Relaxed structures from a DFT study of an adlayer of atomic Ti on Si-terminated C49-TiSi2(021) (axes a < c < b)

They can include metastable forms and reference structures, such as a clean host or a free molecule. Learned potentials proposed many of the starting structures, and made any amorphous part.

A slab (Si60Ti50, net moment 0.4 μB), relaxed in rev-vdW-DF2 with the first 50 atoms held:
110
Lattice="11.7086 0 0 -1.6479 11.592 0 0 0 25" pbc="T T F"
Si 1.822 2.099 6
Si 10.859 4.418 6
Si 8.188 6.736 6
Si 5.517 9.055 6
Si 2.845 11.373 6
Si 8.806 2.053 6.371
Si 6.135 4.371 6.371
Si 3.464 6.689 6.371
Si 0.793 9.008 6.371
Si 9.83 11.326 6.371
Ti 7.108 0.096 7.026
Ti 4.437 2.414 7.026
Ti 1.766 4.732 7.026
Ti -0.906 7.051 7.026
Ti 8.132 9.369 7.026
Ti 11.299 2.226 7.299
Ti 8.627 4.544 7.299
Ti 5.956 6.863 7.299
Ti 3.285 9.181 7.299
Ti 0.614 11.499 7.299
Si 9.6 0.269 7.954
Si 6.929 2.587 7.954
Si 4.258 4.906 7.954
Si 1.586 7.224 7.954
Si -1.085 9.543 7.954
Si 4.876 0.222 8.325
Si 2.205 2.541 8.325
Si -0.466 4.859 8.325
Si 8.571 7.177 8.325
Si 5.9 9.496 8.325
Si 0.732 0.844 9.162
Si 9.77 3.162 9.162
Si 7.098 5.481 9.162
Si 4.427 7.799 9.162
Si 1.756 10.117 9.162
Si 7.717 0.797 9.533
Si 5.045 3.115 9.533
Si 2.374 5.434 9.533
Si -0.297 7.752 9.533
Si 8.74 10.07 9.533
Ti 3.347 1.158 10.188
Ti 0.676 3.477 10.188
Ti 9.713 5.795 10.188
Ti 7.042 8.114 10.188
Ti 4.371 10.432 10.188
Ti 10.209 0.97 10.46
Ti 7.538 3.289 10.46
Ti 4.866 5.607 10.46
Ti 2.195 7.926 10.46
Ti -0.476 10.244 10.46
Si 5.835 1.324 11.129
Si 3.143 3.647 11.148
Si 0.502 5.969 11.132
Si 6.856 10.608 11.136
Si 9.541 8.269 11.161
Si 1.117 1.286 11.487
Si 10.17 3.628 11.522
Si 7.498 5.93 11.49
Si 4.82 8.25 11.485
Si 2.135 10.567 11.48
Si 8.715 1.954 12.348
Si 6.041 4.272 12.36
Si 3.382 6.577 12.356
Si 0.693 8.911 12.371
Si 9.745 11.208 12.381
Si 3.928 1.823 12.712
Si 1.222 4.165 12.73
Si 10.333 6.434 12.727
Si 7.637 8.804 12.701
Si 4.951 11.103 12.719
Ti 5.928 6.825 13.329
Ti 3.23 9.141 13.311
Ti 0.558 11.433 13.342
Ti 11.259 2.139 13.353
Ti 8.567 4.505 13.376
Ti 6.483 2.072 13.51
Ti 3.794 4.379 13.524
Ti 1.17 6.752 13.525
Ti 7.506 11.365 13.53
Ti 10.174 8.995 13.571
Si 2.017 2.244 14.46
Si 8.339 6.935 14.488
Si 2.947 11.538 14.498
Si 5.525 9.155 14.568
Si 8.884 2.169 14.84
Si 6.19 4.509 14.822
Si 3.604 6.809 14.851
Si 9.948 11.294 14.909
Si 10.617 4.103 14.98
Si 0.798 9.09 14.951
Ti 7.032 0.04 15.322
Ti 4.446 2.394 15.306
Ti 1.559 4.651 15.304
Ti -0.921 6.713 15.27
Ti 7.968 9.338 15.256
Ti 2.449 0.07 16.032
Ti 3.349 9.416 16.006
Ti 6.146 7.057 16.057
Ti 0.051 2.102 16.178
Ti 8.482 5.008 16.292
Ti 9.544 0.308 16.422
Ti 6.926 2.644 16.424
Ti 4.194 4.848 16.435
Ti 1.615 7.093 16.406
Ti 8.709 7.513 16.997
Ti 4.969 0.401 17.055
Ti 2.474 2.671 17.065
Ti 6.005 9.666 17.054
Ti -0.405 4.811 17.213
Ti 9.489 2.814 17.381

A slab (Si60Ti50), relaxed in rev-vdW-DF2 with the first 50 atoms held:
110
Lattice="11.7086 0 0 -1.6479 11.592 0 0 0 25" pbc="T T F"
Si 1.822 2.099 6
Si 10.859 4.418 6
Si 8.188 6.736 6
Si 5.517 9.055 6
Si 2.845 11.373 6
Si 8.806 2.053 6.371
Si 6.135 4.371 6.371
Si 3.464 6.689 6.371
Si 0.793 9.008 6.371
Si 9.83 11.326 6.371
Ti 7.108 0.096 7.026
Ti 4.437 2.414 7.026
Ti 1.766 4.732 7.026
Ti -0.906 7.051 7.026
Ti 8.132 9.369 7.026
Ti 11.299 2.226 7.299
Ti 8.627 4.544 7.299
Ti 5.956 6.863 7.299
Ti 3.285 9.181 7.299
Ti 0.614 11.499 7.299
Si 9.6 0.269 7.954
Si 6.929 2.587 7.954
Si 4.258 4.906 7.954
Si 1.586 7.224 7.954
Si -1.085 9.543 7.954
Si 4.876 0.222 8.325
Si 2.205 2.541 8.325
Si -0.466 4.859 8.325
Si 8.571 7.177 8.325
Si 5.9 9.496 8.325
Si 0.732 0.844 9.162
Si 9.77 3.162 9.162
Si 7.098 5.481 9.162
Si 4.427 7.799 9.162
Si 1.756 10.117 9.162
Si 7.717 0.797 9.533
Si 5.045 3.115 9.533
Si 2.374 5.434 9.533
Si -0.297 7.752 9.533
Si 8.74 10.07 9.533
Ti 3.347 1.158 10.188
Ti 0.676 3.477 10.188
Ti 9.713 5.795 10.188
Ti 7.042 8.114 10.188
Ti 4.371 10.432 10.188
Ti 10.209 0.97 10.46
Ti 7.538 3.289 10.46
Ti 4.866 5.607 10.46
Ti 2.195 7.926 10.46
Ti -0.476 10.244 10.46
Si 5.836 1.335 11.148
Si 0.489 5.959 11.136
Si 9.527 8.286 11.135
Si 6.864 10.595 11.131
Si 3.173 3.65 11.159
Si 1.134 1.297 11.485
Si 10.167 3.605 11.478
Si 7.482 5.929 11.479
Si 4.81 8.248 11.474
Si 2.143 10.571 11.482
Si 8.72 1.94 12.353
Si 6.045 4.278 12.385
Si 3.362 6.578 12.357
Si 0.701 8.91 12.359
Si 9.762 11.239 12.38
Si 1.272 4.163 12.749
Si 10.289 6.475 12.727
Si 7.631 8.785 12.736
Si 4.966 11.112 12.723
Si 3.951 1.853 12.768
Ti 11.279 2.196 13.35
Ti 8.591 4.495 13.292
Ti 5.901 6.825 13.297
Ti 3.251 9.143 13.314
Ti 0.602 11.471 13.358
Ti 1.126 6.712 13.513
Ti 10.174 9.034 13.516
Ti 7.523 11.338 13.509
Ti 6.492 2.094 13.55
Ti 3.822 4.398 13.586
Si 2.001 2.29 14.511
Si 11.013 4.632 14.477
Si 8.292 6.885 14.495
Si 5.681 9.229 14.487
Si 3.051 11.563 14.495
Si 8.939 2.14 14.817
Si 3.502 6.827 14.84
Si 0.885 9.102 14.842
Si 9.984 11.488 14.888
Si 6.22 4.478 14.977
Ti 7.16 0.072 15.321
Ti 1.716 4.74 15.397
Ti -0.964 7.071 15.352
Ti 8.142 9.349 15.371
Ti 4.436 2.381 15.468
Ti 2.597 0.001 16.024
Ti -0.31 2.548 16.015
Ti 8.819 4.69 15.972
Ti 6.057 7.087 15.989
Ti 3.462 9.397 15.979
Ti 9.63 0.275 16.463
Ti 7.005 2.505 16.493
Ti 4.198 5.038 16.526
Ti 1.52 7.205 16.486
Ti -1.047 9.573 16.458
Ti 5.152 0.222 17.088
Ti -0.431 5.095 17.088
Ti 8.591 7.229 17.075
Ti 6.032 9.676 17.073
Ti 6.675 5.004 17.557

A slab (Si60Ti55, net moment 2.8 μB), relaxed in rev-vdW-DF2 with the first 50 atoms held:
115
Lattice="11.7086 0 0 -1.6479 11.592 0 0 0 25" pbc="T T F"
Si 1.822 2.099 6
Si 10.859 4.418 6
Si 8.188 6.736 6
Si 5.517 9.055 6
Si 2.845 11.373 6
Si 8.806 2.053 6.371
Si 6.135 4.371 6.371
Si 3.464 6.689 6.371
Si 0.793 9.008 6.371
Si 9.83 11.326 6.371
Ti 7.108 0.096 7.026
Ti 4.437 2.414 7.026
Ti 1.766 4.732 7.026
Ti -0.906 7.051 7.026
Ti 8.132 9.369 7.026
Ti 11.299 2.226 7.299
Ti 8.627 4.544 7.299
Ti 5.956 6.863 7.299
Ti 3.285 9.181 7.299
Ti 0.614 11.499 7.299
Si 9.6 0.269 7.954
Si 6.929 2.587 7.954
Si 4.258 4.906 7.954
Si 1.586 7.224 7.954
Si -1.085 9.543 7.954
Si 4.876 0.222 8.325
Si 2.205 2.541 8.325
Si -0.466 4.859 8.325
Si 8.571 7.177 8.325
Si 5.9 9.496 8.325
Si 0.732 0.844 9.162
Si 9.77 3.162 9.162
Si 7.098 5.481 9.162
Si 4.427 7.799 9.162
Si 1.756 10.117 9.162
Si 7.717 0.797 9.533
Si 5.045 3.115 9.533
Si 2.374 5.434 9.533
Si -0.297 7.752 9.533
Si 8.74 10.07 9.533
Ti 3.347 1.158 10.188
Ti 0.676 3.477 10.188
Ti 9.713 5.795 10.188
Ti 7.042 8.114 10.188
Ti 4.371 10.432 10.188
Ti 10.209 0.97 10.46
Ti 7.538 3.289 10.46
Ti 4.866 5.607 10.46
Ti 2.195 7.926 10.46
Ti -0.476 10.244 10.46
Si 5.84 1.334 11.148
Si 3.169 3.652 11.147
Si 0.497 5.971 11.147
Si 9.534 8.289 11.148
Si 6.863 10.607 11.148
Si 1.117 1.288 11.471
Si 10.154 3.606 11.471
Si 7.483 5.925 11.471
Si 4.812 8.243 11.471
Si 2.14 10.562 11.471
Si 8.712 1.945 12.367
Si 6.042 4.263 12.367
Si 3.37 6.581 12.366
Si 0.699 8.9 12.367
Si 9.736 11.218 12.367
Si 3.94 1.843 12.737
Si 1.269 4.161 12.737
Si 10.306 6.479 12.737
Si 7.635 8.798 12.737
Si 4.964 11.116 12.737
Ti 11.265 2.186 13.277
Ti 8.593 4.504 13.277
Ti 5.922 6.823 13.277
Ti 3.251 9.141 13.277
Ti 0.579 11.46 13.277
Ti 6.495 2.089 13.565
Ti 3.824 4.407 13.565
Ti 1.153 6.726 13.565
Ti 10.19 9.044 13.565
Ti 7.519 11.362 13.565
Si 1.957 2.253 14.475
Si 10.994 4.572 14.475
Si 8.323 6.89 14.475
Si 5.651 9.208 14.475
Si 2.98 11.527 14.475
Si 8.876 2.132 14.97
Si 6.204 4.45 14.971
Si 3.534 6.77 14.97
Si 0.862 9.088 14.971
Si 9.899 11.406 14.97
Ti 7.036 0.01 15.388
Ti 4.365 2.329 15.388
Ti 1.694 4.647 15.387
Ti -0.978 6.965 15.388
Ti 8.06 9.284 15.388
Ti 2.382 0.045 15.938
Ti -0.289 2.363 15.935
Ti 8.749 4.681 15.938
Ti 6.078 7 15.938
Ti 3.406 9.319 15.938
Ti 9.497 0.15 16.545
Ti 6.828 2.468 16.545
Ti 4.154 4.788 16.545
Ti 1.485 7.105 16.545
Ti -1.188 9.425 16.545
Ti 4.883 0.229 17.127
Ti 2.21 2.549 17.126
Ti -0.459 4.865 17.126
Ti 8.578 7.184 17.127
Ti 5.906 9.502 17.127
Ti 0.289 0.336 17.603
Ti 9.329 2.652 17.603
Ti 6.655 4.97 17.603
Ti 3.985 7.29 17.604
Ti 1.312 9.607 17.604

A slab (Si60Ti55, net moment 2.7 μB), relaxed in rev-vdW-DF2 with the first 50 atoms held:
115
Lattice="11.7086 0 0 -1.6479 11.592 0 0 0 25" pbc="T T F"
Si 1.822 2.099 6
Si 10.859 4.418 6
Si 8.188 6.736 6
Si 5.517 9.055 6
Si 2.845 11.373 6
Si 8.806 2.053 6.371
Si 6.135 4.371 6.371
Si 3.464 6.689 6.371
Si 0.793 9.008 6.371
Si 9.83 11.326 6.371
Ti 7.108 0.096 7.026
Ti 4.437 2.414 7.026
Ti 1.766 4.732 7.026
Ti -0.906 7.051 7.026
Ti 8.132 9.369 7.026
Ti 11.299 2.226 7.299
Ti 8.627 4.544 7.299
Ti 5.956 6.863 7.299
Ti 3.285 9.181 7.299
Ti 0.614 11.499 7.299
Si 9.6 0.269 7.954
Si 6.929 2.587 7.954
Si 4.258 4.906 7.954
Si 1.586 7.224 7.954
Si -1.085 9.543 7.954
Si 4.876 0.222 8.325
Si 2.205 2.541 8.325
Si -0.466 4.859 8.325
Si 8.571 7.177 8.325
Si 5.9 9.496 8.325
Si 0.732 0.844 9.162
Si 9.77 3.162 9.162
Si 7.098 5.481 9.162
Si 4.427 7.799 9.162
Si 1.756 10.117 9.162
Si 7.717 0.797 9.533
Si 5.045 3.115 9.533
Si 2.374 5.434 9.533
Si -0.297 7.752 9.533
Si 8.74 10.07 9.533
Ti 3.347 1.158 10.188
Ti 0.676 3.477 10.188
Ti 9.713 5.795 10.188
Ti 7.042 8.114 10.188
Ti 4.371 10.432 10.188
Ti 10.209 0.97 10.46
Ti 7.538 3.289 10.46
Ti 4.866 5.607 10.46
Ti 2.195 7.926 10.46
Ti -0.476 10.244 10.46
Si 5.841 1.333 11.147
Si 3.169 3.652 11.147
Si 0.498 5.97 11.147
Si 9.535 8.289 11.147
Si 6.864 10.607 11.147
Si 1.118 1.288 11.471
Si 10.155 3.607 11.471
Si 7.484 5.925 11.471
Si 4.813 8.243 11.471
Si 2.141 10.562 11.471
Si 8.714 1.946 12.367
Si 6.043 4.264 12.367
Si 3.371 6.583 12.367
Si 0.7 8.901 12.367
Si 9.738 11.22 12.367
Si 3.941 1.843 12.738
Si 1.27 4.161 12.738
Si 10.307 6.479 12.738
Si 7.636 8.798 12.738
Si 4.964 11.116 12.738
Ti 11.264 2.187 13.277
Ti 8.594 4.505 13.277
Ti 5.922 6.824 13.277
Ti 3.251 9.142 13.277
Ti 0.58 11.46 13.277
Ti 6.496 2.088 13.564
Ti 3.825 4.407 13.564
Ti 1.153 6.725 13.564
Ti 10.191 9.044 13.564
Ti 7.519 11.362 13.564
Si 1.957 2.255 14.474
Si 10.995 4.575 14.474
Si 8.323 6.892 14.474
Si 5.652 9.211 14.474
Si 2.981 11.529 14.474
Si 8.877 2.135 14.968
Si 6.208 4.454 14.968
Si 3.535 6.772 14.968
Si 0.865 9.09 14.968
Si 9.903 11.411 14.967
Ti 7.037 0.013 15.387
Ti 4.365 2.332 15.387
Ti 1.695 4.65 15.387
Ti -0.977 6.97 15.387
Ti 8.061 9.288 15.387
Ti 2.385 0.048 15.938
Ti -0.289 2.368 15.938
Ti 8.75 4.685 15.937
Ti 6.078 7.003 15.938
Ti 3.407 9.322 15.938
Ti 9.502 0.154 16.539
Ti 6.828 2.473 16.541
Ti 4.159 4.791 16.54
Ti 1.487 7.109 16.541
Ti -1.184 9.43 16.539
Ti 4.885 0.232 17.126
Ti 2.213 2.55 17.126
Ti -0.458 4.869 17.126
Ti 8.579 7.187 17.126
Ti 5.908 9.505 17.126
Ti 0.292 0.337 17.603
Ti 9.327 2.654 17.603
Ti 6.658 4.972 17.603
Ti 3.986 7.291 17.603
Ti 1.315 9.608 17.603

A slab (Si60Ti55, net moment 0.4 μB), relaxed in rev-vdW-DF2 with the first 50 atoms held:
115
Lattice="11.7086 0 0 -1.6479 11.592 0 0 0 25" pbc="T T F"
Si 1.822 2.099 6
Si 10.859 4.418 6
Si 8.188 6.736 6
Si 5.517 9.055 6
Si 2.845 11.373 6
Si 8.806 2.053 6.371
Si 6.135 4.371 6.371
Si 3.464 6.689 6.371
Si 0.793 9.008 6.371
Si 9.83 11.326 6.371
Ti 7.108 0.096 7.026
Ti 4.437 2.414 7.026
Ti 1.766 4.732 7.026
Ti -0.906 7.051 7.026
Ti 8.132 9.369 7.026
Ti 11.299 2.226 7.299
Ti 8.627 4.544 7.299
Ti 5.956 6.863 7.299
Ti 3.285 9.181 7.299
Ti 0.614 11.499 7.299
Si 9.6 0.269 7.954
Si 6.929 2.587 7.954
Si 4.258 4.906 7.954
Si 1.586 7.224 7.954
Si -1.085 9.543 7.954
Si 4.876 0.222 8.325
Si 2.205 2.541 8.325
Si -0.466 4.859 8.325
Si 8.571 7.177 8.325
Si 5.9 9.496 8.325
Si 0.732 0.844 9.162
Si 9.77 3.162 9.162
Si 7.098 5.481 9.162
Si 4.427 7.799 9.162
Si 1.756 10.117 9.162
Si 7.717 0.797 9.533
Si 5.045 3.115 9.533
Si 2.374 5.434 9.533
Si -0.297 7.752 9.533
Si 8.74 10.07 9.533
Ti 3.347 1.158 10.188
Ti 0.676 3.477 10.188
Ti 9.713 5.795 10.188
Ti 7.042 8.114 10.188
Ti 4.371 10.432 10.188
Ti 10.209 0.97 10.46
Ti 7.538 3.289 10.46
Ti 4.866 5.607 10.46
Ti 2.195 7.926 10.46
Ti -0.476 10.244 10.46
Si 5.845 1.333 11.148
Si 3.171 3.642 11.127
Si 0.475 5.979 11.171
Si 9.545 8.294 11.152
Si 6.865 10.591 11.165
Si 1.115 1.287 11.462
Si 10.149 3.618 11.484
Si 7.498 5.946 11.519
Si 4.811 8.24 11.48
Si 2.143 10.555 11.457
Si 3.338 6.572 12.349
Si 9.724 11.204 12.35
Si 8.724 1.949 12.384
Si 6.062 4.273 12.373
Si 0.718 8.913 12.382
Si 3.939 1.832 12.729
Si 1.276 4.162 12.707
Si 10.266 6.504 12.749
Si 7.654 8.754 12.722
Si 4.964 11.111 12.748
Ti 0.581 11.461 13.233
Ti 11.278 2.176 13.266
Ti 5.867 6.827 13.343
Ti 3.239 9.152 13.272
Ti 8.604 4.488 13.366
Ti 3.835 4.386 13.511
Ti 6.508 2.092 13.568
Ti 1.101 6.735 13.599
Ti 10.239 9.064 13.586
Ti 7.522 11.351 13.578
Si 1.984 2.149 14.463
Si 11.056 4.548 14.469
Si 5.533 9.232 14.494
Si 2.973 11.536 14.475
Si 3.425 6.778 14.817
Si 6.23 4.535 14.92
Si 7.881 6.501 14.948
Si 8.904 2.057 15.013
Si 9.949 11.373 14.955
Ti 1.787 4.552 15.303
Ti 7.938 9.096 15.261
Ti 7.026 0.068 15.402
Ti 4.401 2.375 15.365
Ti 10.481 6.877 15.352
Si 0.585 8.724 15.466
Ti -0.257 2.309 15.89
Ti 0.749 11.463 15.893
Ti 3.252 9.331 15.973
Ti 8.985 4.521 16.182
Ti 5.676 7.222 16.218
Ti 6.848 2.612 16.49
Ti 4.195 4.883 16.459
Ti 7.894 11.58 16.588
Ti 1.732 6.849 16.84
Ti 10.174 9.486 16.81
Ti 4.88 0.273 17.1
Ti 2.273 2.492 17.078
Ti -0.133 4.766 17.137
Ti 5.899 9.641 17.094
Ti 8.393 7.239 17.265
Ti 6.732 5.107 17.511
Ti 0.343 0.419 17.627
Ti 9.432 2.408 17.643
Ti 1.165 9.64 17.751
Ti -0.498 7.478 17.928

A slab (Si60Ti55, net moment 1 μB), relaxed in rev-vdW-DF2 with the first 50 atoms held:
115
Lattice="11.7086 0 0 -1.6479 11.592 0 0 0 25" pbc="T T F"
Si 1.822 2.099 6
Si 10.859 4.418 6
Si 8.188 6.736 6
Si 5.517 9.055 6
Si 2.845 11.373 6
Si 8.806 2.053 6.371
Si 6.135 4.371 6.371
Si 3.464 6.689 6.371
Si 0.793 9.008 6.371
Si 9.83 11.326 6.371
Ti 7.108 0.096 7.026
Ti 4.437 2.414 7.026
Ti 1.766 4.732 7.026
Ti -0.906 7.051 7.026
Ti 8.132 9.369 7.026
Ti 11.299 2.226 7.299
Ti 8.627 4.544 7.299
Ti 5.956 6.863 7.299
Ti 3.285 9.181 7.299
Ti 0.614 11.499 7.299
Si 9.6 0.269 7.954
Si 6.929 2.587 7.954
Si 4.258 4.906 7.954
Si 1.586 7.224 7.954
Si -1.085 9.543 7.954
Si 4.876 0.222 8.325
Si 2.205 2.541 8.325
Si -0.466 4.859 8.325
Si 8.571 7.177 8.325
Si 5.9 9.496 8.325
Si 0.732 0.844 9.162
Si 9.77 3.162 9.162
Si 7.098 5.481 9.162
Si 4.427 7.799 9.162
Si 1.756 10.117 9.162
Si 7.717 0.797 9.533
Si 5.045 3.115 9.533
Si 2.374 5.434 9.533
Si -0.297 7.752 9.533
Si 8.74 10.07 9.533
Ti 3.347 1.158 10.188
Ti 0.676 3.477 10.188
Ti 9.713 5.795 10.188
Ti 7.042 8.114 10.188
Ti 4.371 10.432 10.188
Ti 10.209 0.97 10.46
Ti 7.538 3.289 10.46
Ti 4.866 5.607 10.46
Ti 2.195 7.926 10.46
Ti -0.476 10.244 10.46
Si 3.174 3.645 11.136
Si 0.486 5.969 11.14
Si 5.844 1.339 11.151
Si 9.537 8.289 11.152
Si 6.861 10.602 11.151
Si 1.119 1.283 11.464
Si 10.151 3.607 11.47
Si 7.488 5.93 11.486
Si 4.812 8.249 11.475
Si 2.142 10.562 11.473
Si 3.361 6.582 12.343
Si 8.718 1.943 12.372
Si 6.056 4.279 12.383
Si 0.706 8.899 12.371
Si 9.729 11.216 12.36
Si 3.946 1.839 12.748
Si 1.275 4.158 12.715
Si 7.637 8.787 12.729
Si 4.96 11.123 12.743
Si 10.294 6.482 12.752
Ti 11.271 2.179 13.262
Ti 8.608 4.486 13.308
Ti 5.906 6.831 13.314
Ti 3.242 9.155 13.299
Ti 0.569 11.46 13.277
Ti 3.831 4.404 13.533
Ti 1.137 6.711 13.533
Ti 6.506 2.104 13.578
Ti 10.203 9.052 13.567
Ti 7.51 11.353 13.564
Si 1.99 2.26 14.451
Si 11.048 4.573 14.455
Si 5.618 9.232 14.486
Si 2.951 11.551 14.498
Si 8.241 6.773 14.575
Si 3.489 6.81 14.818
Si 8.921 2.072 14.987
Si 6.251 4.558 14.971
Si 0.927 9.046 14.97
Si 9.852 11.426 14.965
Ti 1.786 4.674 15.328
Ti 8.025 9.231 15.333
Ti 7.012 0.043 15.383
Ti 4.402 2.406 15.411
Ti -0.985 6.949 15.419
Ti 2.362 0.054 15.931
Ti -0.256 2.352 15.886
Ti 8.865 4.628 16.048
Ti 5.957 7.094 16.041
Ti 3.404 9.339 15.991
Ti 6.878 2.555 16.482
Ti 4.174 4.957 16.487
Ti -1.171 9.441 16.49
Ti 9.452 0.05 16.637
Ti 1.568 7.085 16.679
Ti 4.896 0.276 17.118
Ti 2.221 2.595 17.098
Ti -0.207 4.832 17.118
Ti 5.94 9.588 17.111
Ti 8.494 7.212 17.152
Ti 0.263 0.365 17.602
Ti 9.409 2.533 17.616
Ti 6.718 4.968 17.61
Ti 1.21 9.657 17.643
Ti -0.603 7.41 18.164

A slab (Si60Ti56, net moment 2.4 μB), relaxed in rev-vdW-DF2 with the first 50 atoms held:
116
Lattice="11.7086 0 0 -1.6479 11.592 0 0 0 25" pbc="T T F"
Si 1.822 2.099 6
Si 10.859 4.418 6
Si 8.188 6.736 6
Si 5.517 9.055 6
Si 2.845 11.373 6
Si 8.806 2.053 6.371
Si 6.135 4.371 6.371
Si 3.464 6.689 6.371
Si 0.793 9.008 6.371
Si 9.83 11.326 6.371
Ti 7.108 0.096 7.026
Ti 4.437 2.414 7.026
Ti 1.766 4.732 7.026
Ti -0.906 7.051 7.026
Ti 8.132 9.369 7.026
Ti 11.299 2.226 7.299
Ti 8.627 4.544 7.299
Ti 5.956 6.863 7.299
Ti 3.285 9.181 7.299
Ti 0.614 11.499 7.299
Si 9.6 0.269 7.954
Si 6.929 2.587 7.954
Si 4.258 4.906 7.954
Si 1.586 7.224 7.954
Si -1.085 9.543 7.954
Si 4.876 0.222 8.325
Si 2.205 2.541 8.325
Si -0.466 4.859 8.325
Si 8.571 7.177 8.325
Si 5.9 9.496 8.325
Si 0.732 0.844 9.162
Si 9.77 3.162 9.162
Si 7.098 5.481 9.162
Si 4.427 7.799 9.162
Si 1.756 10.117 9.162
Si 7.717 0.797 9.533
Si 5.045 3.115 9.533
Si 2.374 5.434 9.533
Si -0.297 7.752 9.533
Si 8.74 10.07 9.533
Ti 3.347 1.158 10.188
Ti 0.676 3.477 10.188
Ti 9.713 5.795 10.188
Ti 7.042 8.114 10.188
Ti 4.371 10.432 10.188
Ti 10.209 0.97 10.46
Ti 7.538 3.289 10.46
Ti 4.866 5.607 10.46
Ti 2.195 7.926 10.46
Ti -0.476 10.244 10.46
Si 3.174 3.651 11.146
Si 0.497 5.972 11.149
Si 9.537 8.287 11.149
Si 6.862 10.611 11.146
Si 5.841 1.333 11.151
Si 1.119 1.286 11.472
Si 10.149 3.609 11.473
Si 7.488 5.919 11.473
Si 4.811 8.244 11.472
Si 2.138 10.558 11.466
Si 8.712 1.952 12.373
Si 6.049 4.263 12.373
Si 3.367 6.581 12.364
Si 0.696 8.896 12.37
Si 9.736 11.215 12.364
Si 3.939 1.843 12.741
Si 1.273 4.16 12.714
Si 7.634 8.801 12.714
Si 4.965 11.114 12.741
Si 10.307 6.48 12.761
Ti 11.264 2.189 13.275
Ti 8.593 4.504 13.299
Ti 5.924 6.823 13.275
Ti 3.235 9.146 13.269
Ti 0.586 11.445 13.269
Ti 6.496 2.089 13.575
Ti 3.837 4.414 13.564
Ti 1.15 6.728 13.571
Ti 10.194 9.041 13.571
Ti 7.524 11.376 13.564
Si 1.943 2.171 14.481
Si 10.978 4.578 14.479
Si 8.329 6.876 14.479
Si 5.571 9.185 14.481
Si 2.997 11.547 14.471
Si 8.846 2.125 15.008
Si 6.201 4.42 15.008
Si 3.523 6.806 14.962
Si 0.784 8.998 15.034
Si 9.938 11.401 14.962
Ti 1.7 4.571 15.312
Ti 7.981 9.281 15.312
Ti 7.048 0.007 15.396
Ti 4.358 2.342 15.395
Ti -0.979 6.967 15.47
Ti -0.32 2.35 15.919
Ti 6.066 6.969 15.92
Ti 3.311 9.332 15.931
Ti 0.76 11.547 15.931
Ti 8.753 4.689 16.016
Ti 9.544 0.107 16.562
Ti 6.796 2.434 16.603
Ti 4.106 4.827 16.562
Ti 1.539 6.927 16.706
Ti 10.335 9.455 16.707
Ti 4.886 0.233 17.128
Ti 2.2 2.509 17.104
Ti -0.319 4.813 17.133
Ti 8.505 7.317 17.133
Ti 5.868 9.486 17.104
Ti 0.344 0.414 17.621
Ti 9.314 2.606 17.622
Ti 6.612 4.951 17.623
Ti 4.056 7.353 17.621
Ti 1.193 9.47 17.623
Ti -0.596 7.409 18.247
